Relaxed surfaces of Fe4Co (I4/mmm)

Miller indices refer to the conventional cell with roughly a = 2.8 Å, c = 14.3 Å. A slab's termination, or an adsorbate's site, needn't be the most stable one. Unless it was free, the lattice is the bulk crystal's, which may come from another functional.

A (105) slab (6 Co and 24 Fe atoms, net moment 76.5 μB), relaxed in r2SCAN:
30
Lattice="2.8353 0 0 -1.4177 10.0883 0 0 0 24.2728" pbc="T T F"
Fe 1.418 0.091 7.085
Fe 0 2.137 7.144
Fe 0 6.089 7.105
Fe 1.418 8.148 7.103
Co 1.418 4.12 7.17
Fe 0 0.129 9.121
Co 1.418 2.119 9.116
Fe 0 4.119 9.095
Fe 1.418 6.171 9.112
Fe 0 8.18 9.1
Co 1.418 0.128 11.126
Fe 0 2.123 11.114
Fe 1.418 4.169 11.138
Fe 0 6.183 11.129
Fe 1.418 8.224 11.15
Fe 0 0.126 13.123
Fe 1.418 2.167 13.144
Fe 0 4.182 13.134
Co 0 8.223 13.146
Fe 1.418 6.228 13.159
Fe 1.418 0.171 15.173
Fe 0 2.179 15.161
Fe 1.418 4.231 15.178
Co 0 6.231 15.157
Fe 1.418 8.222 15.152
Co 0 4.231 17.103
Fe 1.418 6.213 17.129
Fe 0 0.203 17.169
Fe 1.418 2.261 17.168
Fe 0 8.259 17.188

A (110) slab (6 Co and 24 Fe atoms, net moment 76.7 μB), relaxed in r2SCAN:
30
Lattice="4.0098 0 0 -2.0049 7.1783 0 0 0 24.1644" pbc="T T F"
Fe 2.005 1.38 7.092
Fe 0 2.888 7.055
Fe 2.005 4.29 7.055
Fe 0 5.799 7.092
Co 0 0 7.156
Co 2.005 0 9.083
Fe 0 1.413 9.073
Fe 2.005 2.88 9.061
Fe 0 4.299 9.061
Fe 2.005 5.766 9.073
Co 0 0 11.083
Fe 2.005 1.409 11.083
Fe 0 2.88 11.083
Fe 2.005 4.298 11.083
Fe 0 5.77 11.083
Co 2.005 0 13.082
Fe 0 1.409 13.082
Fe 2.005 2.88 13.081
Fe 0 4.298 13.081
Fe 2.005 5.77 13.082
Co 0 0 15.082
Fe 2.005 1.413 15.091
Fe 0 2.88 15.104
Fe 2.005 4.299 15.104
Fe 0 5.766 15.091
Co 2.005 0 17.008
Fe 0 1.38 17.073
Fe 2.005 2.888 17.109
Fe 0 4.29 17.109
Fe 2.005 5.799 17.073

A (103) slab (5 Co and 20 Fe atoms, net moment 64.3 μB), relaxed in r2SCAN:
25
Lattice="2.8353 0 0 -1.4177 8.3437 0 0 0 25.8439" pbc="T T F"
Fe 0 2.527 7.173
Fe 1.418 0.516 7.577
Co 1.418 6.945 8.107
Fe 0 4.99 8.479
Fe 1.418 3.007 9.026
Fe 0 1.046 9.52
Fe 0 7.386 9.972
Co 1.418 5.449 10.453
Fe 0 3.529 10.993
Fe 1.418 1.54 11.471
Fe 1.418 7.928 11.955
Fe 0 5.938 12.403
Co 1.418 4.008 12.922
Fe 0 2.077 13.441
Fe 1.418 0.087 13.889
Fe 1.418 6.475 14.373
Fe 0 4.487 14.851
Co 1.418 2.567 15.391
Fe 0 0.63 15.872
Fe 0 6.969 16.324
Fe 1.418 5.009 16.818
Fe 0 3.026 17.365
Co 1.418 1.071 17.737
Fe 1.418 7.499 18.267
Fe 0 5.489 18.671

A (001) slab (2 Co and 8 Fe atoms, net moment 26.3 μB), relaxed in r2SCAN with the first 4 atoms held:
10
Lattice="2.8353 0 0 0 2.8353 0 0 0 27.0239" pbc="T T F"
Fe 1.418 1.418 11.35
Fe 0 0 12.776
Fe 1.418 1.418 14.248
Co 0 0 15.652
Fe 0 0 7.115
Co 1.418 1.418 8.441
Fe 0 0 9.902
Fe 1.418 1.418 17.05
Fe 0 0 18.542
Fe 1.418 1.418 19.916

A (101) slab (4 Co and 16 Fe atoms, net moment 52.2 μB), relaxed in r2SCAN:
20
Lattice="2.8353 0 0 -1.4177 7.317 0 0 0 24.7226" pbc="T T F"
Fe 1.418 1.122 7.176
Fe 1.418 4.041 7.655
Co 1.418 6.784 8.203
Fe 0 2.306 8.71
Fe 0 5.128 9.305
Fe 1.418 0.558 9.842
Fe 1.418 3.403 10.411
Co 1.418 6.22 10.981
Fe 0 1.728 11.521
Fe 0 4.562 12.09
Fe 1.418 0.008 12.633
Fe 1.418 2.842 13.201
Co 1.418 5.668 13.741
Fe 0 1.168 14.312
Fe 0 4.012 14.881
Fe 0 6.759 15.417
Fe 1.418 2.264 16.013
Co 1.418 5.103 16.52
Fe 0 0.529 17.067
Fe 0 3.448 17.547

A (107) slab (7 Co and 28 Fe atoms, net moment 89.9 μB), relaxed in r2SCAN with the first 13 atoms held:
35
Lattice="2.8353 0 0 -1.4177 12.2478 0 0 0 25.41" pbc="T T F"
Co 1.418 0.761 10.7
Fe 0 2.732 11.006
Fe 1.418 4.744 11.368
Fe 0 6.729 11.693
Fe 1.418 8.74 12.055
Co 0 10.712 12.362
Fe 0 0.435 12.668
Fe 1.418 2.447 13.03
Fe 0 4.431 13.355
Fe 1.418 6.443 13.717
Co 0 8.414 14.023
Fe 1.418 10.386 14.33
Fe 1.418 0.15 14.692
Fe 0 3.416 7.158
Co 1.418 5.319 7.459
Fe 0 7.294 7.712
Fe 1.418 9.322 8.049
Fe 0 11.321 8.361
Fe 0 1.073 8.711
Co 1.418 3.04 9.037
Fe 0 5.035 9.368
Fe 1.418 7.055 9.704
Fe 0 9.033 10.024
Fe 1.418 11.041 10.377
Fe 0 2.123 15.033
Fe 1.418 4.148 15.381
Co 0 6.127 15.689
Fe 1.418 8.091 15.99
Fe 0 10.106 16.334
Fe 1.418 12.097 16.741
Fe 1.418 1.894 17.035
Co 0 3.848 17.279
Fe 1.418 5.793 17.636
Fe 0 7.824 18.008
Fe 1.418 9.838 18.228

A (102) slab (8 Co and 32 Fe atoms, net moment 104.3 μB), relaxed in r2SCAN with the first 16 atoms held:
40
Lattice="2.8353 0 0 0 15.436 0 0 0 24.4347" pbc="T T F"
Fe 0 10.678 10.231
Fe 1.418 15.179 10.485
Fe 0 4.329 10.772
Fe 1.418 8.831 11.026
Co 0 13.353 11.288
Fe 1.418 2.439 11.549
Fe 0 6.94 11.803
Fe 1.418 11.527 12.091
Fe 0 0.592 12.344
Co 1.418 5.114 12.606
Fe 0 9.636 12.868
Fe 1.418 14.137 13.122
Fe 0 3.288 13.409
Fe 1.418 7.789 13.663
Co 0 12.311 13.925
Fe 1.418 1.397 14.187
Fe 0 2.727 7.16
Co 1.418 7.302 7.45
Fe 0 11.855 7.668
Fe 1.418 0.805 7.899
Fe 0 5.435 8.096
Fe 1.418 9.89 8.301
Co 0 14.397 8.669
Fe 1.418 3.53 8.898
Fe 0 8.013 9.18
Fe 1.418 12.574 9.457
Fe 0 1.653 9.707
Co 1.418 6.156 9.967
Fe 0 5.907 14.444
Fe 1.418 10.482 14.719
Fe 0 14.966 14.984
Co 1.418 4.059 15.257
Fe 0 8.569 15.516
Fe 1.418 13.082 15.805
Fe 0 2.206 16.073
Fe 1.418 6.735 16.373
Co 0 11.201 16.496
Fe 1.418 0.26 16.753
Fe 0 4.803 17.004
Fe 1.418 9.406 17.258

A (112) slab (6 Co and 24 Fe atoms, net moment 77.3 μB), relaxed in r2SCAN:
30
Lattice="4.0098 0 0 0 7.4531 0 0 0 25.3423" pbc="T T F"
Fe 0 3.615 7.241
Fe 2.005 5.175 7.5
Co 0 6.392 7.956
Fe 2.005 0.291 8.217
Fe 0 1.635 8.649
Fe 2.005 3.039 8.851
Fe 0 4.479 9.397
Co 2.005 5.847 9.789
Fe 0 7.192 10.179
Fe 2.005 1.158 10.533
Fe 0 2.527 10.92
Fe 2.005 3.945 11.311
Co 0 5.298 11.722
Fe 2.005 6.658 12.105
Fe 0 0.618 12.491
Fe 2.005 1.981 12.851
Fe 0 3.394 13.238
Co 2.005 4.754 13.621
Fe 0 6.107 14.031
Fe 2.005 0.072 14.422
Fe 0 1.441 14.809
Fe 2.005 2.86 15.164
Co 0 4.205 15.554
Fe 2.005 5.573 15.945
Fe 0 7.013 16.491
Fe 2.005 0.964 16.693
Fe 0 2.308 17.126
Co 2.005 3.66 17.387
Fe 0 4.877 17.843
Fe 2.005 6.437 18.101

A (215) slab (9 Co and 36 Fe atoms, net moment 117.7 μB), relaxed in r2SCAN:
45
Lattice="6.34 0 0 -3.17 7.8471 0 0 0 23.4455" pbc="T T F"
Fe 0.524 2.935 7.134
Fe 2.409 4.544 7.108
Fe -2.033 6.134 7.11
Fe -0.105 7.774 7.141
Co 4.997 1.445 7.239
Fe 0.024 5.184 8.144
Fe 0.655 0.498 8.199
Co 2.531 2.045 8.219
Fe 4.439 3.588 8.206
Fe 1.93 6.749 8.168
Fe 4.43 1 9.409
Co -0.012 2.55 9.404
Fe 1.885 4.095 9.41
Fe 3.798 5.688 9.38
Fe -0.627 7.239 9.388
Fe 1.899 1.525 10.552
Co 3.801 3.07 10.56
Fe -0.634 4.606 10.567
Fe 1.267 6.212 10.55
Fe 3.169 7.769 10.565
Fe 3.8 0.437 11.742
Fe -0.635 2.038 11.722
Co 1.268 3.586 11.723
Fe 3.171 5.133 11.724
Fe -1.264 6.734 11.704
Fe 1.269 0.959 12.895
Fe 3.17 2.566 12.878
Co -1.265 4.102 12.886
Fe 0.637 5.646 12.894
Fe 2.537 7.25 12.881
Fe 0.651 3.077 14.036
Co 2.548 4.621 14.041
Fe -1.894 6.172 14.036
Fe 5.078 1.483 14.065
Fe -0.007 7.78 14.057
Fe 4.437 3.583 15.24
Co 0.005 5.126 15.226
Fe 1.881 6.673 15.247
Fe 0.606 0.422 15.278
Fe 2.512 1.987 15.302
Co 3.879 5.726 16.206
Fe 4.569 1.037 16.336
Fe 0.127 2.627 16.338
Fe 2.012 4.236 16.311
Fe -0.529 7.244 16.304

A (1 1 10) slab (9 Co and 36 Fe atoms, net moment 117.8 μB), relaxed in r2SCAN:
45
Lattice="4.0098 0 0 0 12.3296 0 0 0 23.5305" pbc="T T F"
Fe 0 4.844 7.096
Fe 0 7.343 7.11
Fe 0 9.831 7.134
Fe 0 12.321 7.217
Co 0 2.449 7.252
Fe 2.005 3.379 8.199
Fe 2.005 5.896 8.172
Fe 2.005 8.374 8.192
Co 2.005 0.928 8.251
Fe 2.005 10.841 8.255
Fe 0 1.737 9.425
Fe 0 4.235 9.411
Fe 0 6.693 9.399
Fe 0 9.173 9.461
Co 0 11.615 9.45
Fe 2.005 0.106 10.588
Fe 2.005 2.594 10.603
Fe 2.005 5.059 10.574
Fe 2.005 7.546 10.612
Co 2.005 9.991 10.604
Fe 0 3.428 11.738
Fe 0 0.959 11.792
Fe 0 5.917 11.765
Co 0 8.359 11.765
Fe 0 10.8 11.766
Fe 2.005 1.794 12.928
Fe 2.005 4.281 12.943
Co 2.005 6.727 12.926
Fe 2.005 9.171 12.918
Fe 2.005 11.658 12.957
Fe 0 0.153 14.119
Fe 0 2.65 14.106
Co 0 5.102 14.08
Fe 0 7.544 14.07
Fe 0 10.024 14.131
Fe 2.005 1.008 15.331
Co 2.005 3.46 15.28
Fe 2.005 5.876 15.276
Fe 2.005 8.343 15.338
Fe 2.005 10.821 15.359
Co 0 1.939 16.279
Fe 0 4.396 16.314
Fe 0 6.886 16.397
Fe 0 9.374 16.42
Fe 0 11.873 16.434

A (100) slab (8 Co and 32 Fe atoms, net moment 105 μB), relaxed in r2SCAN:
40
Lattice="2.8353 0 0 0 14.3567 0 0 0 24.0637" pbc="T T F"
Fe 0 2.857 7.089
Fe 0 5.737 7.135
Fe 0 8.62 7.135
Fe 0 11.5 7.089
Co 0 0 7.162
Fe 1.418 4.301 8.448
Fe 1.418 10.055 8.448
Fe 1.418 1.388 8.462
Co 1.418 7.178 8.454
Fe 1.418 12.968 8.462
Co 0 0 9.942
Fe 0 2.879 9.897
Fe 0 5.761 9.917
Fe 0 8.595 9.917
Fe 0 11.477 9.897
Fe 1.418 1.407 11.32
Fe 1.418 4.299 11.322
Co 1.418 7.178 11.305
Fe 1.418 10.058 11.322
Fe 1.418 12.949 11.32
Fe 0 2.88 12.741
Fe 0 5.771 12.744
Fe 0 8.586 12.744
Fe 0 11.477 12.741
Co 0 0 12.758
Fe 1.418 1.417 14.147
Co 1.418 7.178 14.122
Fe 1.418 12.94 14.147
Fe 1.418 4.299 14.167
Fe 1.418 10.058 14.167
Co 0 0 15.609
Fe 0 2.877 15.616
Fe 0 5.79 15.602
Fe 0 8.567 15.602
Fe 0 11.48 15.616
Fe 1.418 1.442 16.929
Co 1.418 7.178 16.901
Fe 1.418 12.915 16.929
Fe 1.418 4.322 16.975
Fe 1.418 10.035 16.975

A (118) slab (8 Co and 32 Fe atoms, net moment 104.2 μB), relaxed in r2SCAN:
40
Lattice="4.0098 0 0 2.0049 10.763 0 0 0 24.5626" pbc="T T F"
Fe 4.01 1.876 7.179
Fe 2.005 10.111 7.376
Co 2.005 7.738 7.758
Fe 2.004 5.292 7.946
Fe 2.005 2.86 8.191
Fe 2.005 0.454 8.34
Fe 4.01 8.734 8.624
Co 4.01 6.309 8.903
Fe 4.01 3.876 9.128
Fe 4.01 1.381 9.476
Fe 2.005 9.705 9.739
Fe 2.005 7.226 9.991
Co 2.005 4.792 10.261
Fe 2.005 2.361 10.59
Fe 4.01 10.644 10.812
Fe 4.01 8.199 11.086
Fe 4.01 5.723 11.309
Co 4.01 3.3 11.597
Fe 4.01 0.864 11.91
Fe 2.005 9.152 12.134
Fe 2.005 6.704 12.429
Fe 2.005 4.229 12.653
Co 2.005 1.793 12.965
Fe 4.01 10.134 13.254
Fe 4.01 7.657 13.477
Fe 4.01 5.212 13.751
Fe 4.01 2.732 13.973
Co 4.01 0.302 14.302
Fe 2.005 8.63 14.571
Fe 2.005 6.152 14.824
Fe 2.005 3.713 15.087
Fe 2.005 1.218 15.435
Co 4.01 9.548 15.66
Fe 4.01 7.122 15.939
Fe 4.01 4.639 16.222
Fe 4.01 2.233 16.372
Fe 2.005 10.565 16.616
Co 2.005 8.118 16.804
Fe 2.005 5.745 17.186
Fe 2.005 3.218 17.383
